Relaxed structures: In0.5625Al0.1875Ga0.25As/In0.3125Al0.6875As0.9375Sb0.0625 on InP(001)

Each layer is strained to the substrate's lattice, and an alloy is one quasirandom cell.

A superlattice of the two layers (Al19As46Ga5In24Sb2), relaxed in r2SCAN:
96
Lattice="8.3226 0 0 0 8.3226 0 0 0 34.9875" pbc="T T T"
In 4.193 0.139 0.801
In 8.278 0.051 0.765
Ga 4.196 4.032 0.796
In 8.284 4.112 0.77
As 2.179 4.12 2.174
As 2.065 0.015 2.29
As 6.139 4.008 2.284
As 6.248 0.133 2.402
In 6.198 6.197 3.726
In 2.098 2.109 3.831
Al 6.218 2.111 3.824
In 2.13 6.192 3.766
As 8.209 2.19 5.237
As 4.27 2.076 5.32
As 8.303 6.133 5.251
As 4.187 6.242 5.374
Al 4.208 0.007 6.69
In 8.256 0.001 6.691
Ga 4.208 4.152 6.681
Ga 8.265 4.161 6.684
As 2.079 4.152 7.93
As 2.183 0.002 8.028
As 6.23 4.16 8.126
As 6.116 8.317 8.23
In 2.124 2.111 9.533
Al 6.203 2.106 9.533
In 2.121 6.205 9.534
Ga 6.199 6.206 9.539
As 8.223 2.078 10.889
As 8.216 6.243 10.913
As 4.267 2.183 11.034
As 4.269 6.144 11.054
In 4.22 0.01 12.513
In 8.262 0.012 12.465
In 8.271 4.149 12.457
Ga 4.222 4.154 12.489
As 2.175 4.169 13.84
As 6.155 4.079 13.998
As 2.059 8.312 13.969
As 6.265 0.085 14.13
In 2.094 2.122 15.459
Al 6.235 2.123 15.47
In 2.078 6.196 15.487
In 6.252 6.201 15.53
As 4.275 2.09 16.908
As 8.217 2.223 16.906
As 4.154 6.241 17.048
As 0.013 6.126 17.098
In 8.288 0.077 18.415
In 4.21 0.046 18.524
In 4.205 4.123 18.538
Al 8.292 4.102 18.479
As 1.966 4.018 19.896
As 2.052 0.136 19.962
As 6.375 4.132 20.033
As 6.292 0.024 20.102
In 1.972 6.224 21.311
Al 2.055 2.093 21.405
Al 6.372 6.227 21.359
Al 6.278 2.091 21.451
As 0.027 2.081 22.812
As 4.142 2.091 22.765
Sb 4.239 6.238 22.862
As 8.243 6.243 22.92
Al 0.008 0.036 24.205
Al 0.008 4.127 24.2
Al 4.145 0.132 24.268
Al 4.145 4.035 24.264
As 6.266 0.124 25.548
As 6.257 4.037 25.527
As 2.05 0.017 25.623
As 2.061 4.147 25.603
Al 2.048 2.094 26.985
Al 6.273 2.093 26.987
Al 2.062 6.23 26.973
In 6.263 6.231 26.965
As 4.169 2.083 28.257
As 8.315 2.173 28.353
As 4.062 6.247 28.369
As 0.103 6.156 28.463
Al 0.011 4.118 29.848
In 0.009 0.049 29.885
In 4.165 0.039 29.88
In 4.165 4.131 29.877
As 1.972 4.036 31.304
As 6.364 4.144 31.334
As 2.091 0.122 31.437
As 6.245 0.017 31.464
Al 6.338 6.209 32.705
Al 2.079 2.121 32.822
Al 6.254 2.118 32.779
In 1.993 6.206 32.771
As 8.316 2.085 34.12
As 4.176 2.192 34.157
Sb 4.276 6.149 34.3
As 8.193 6.241 34.258
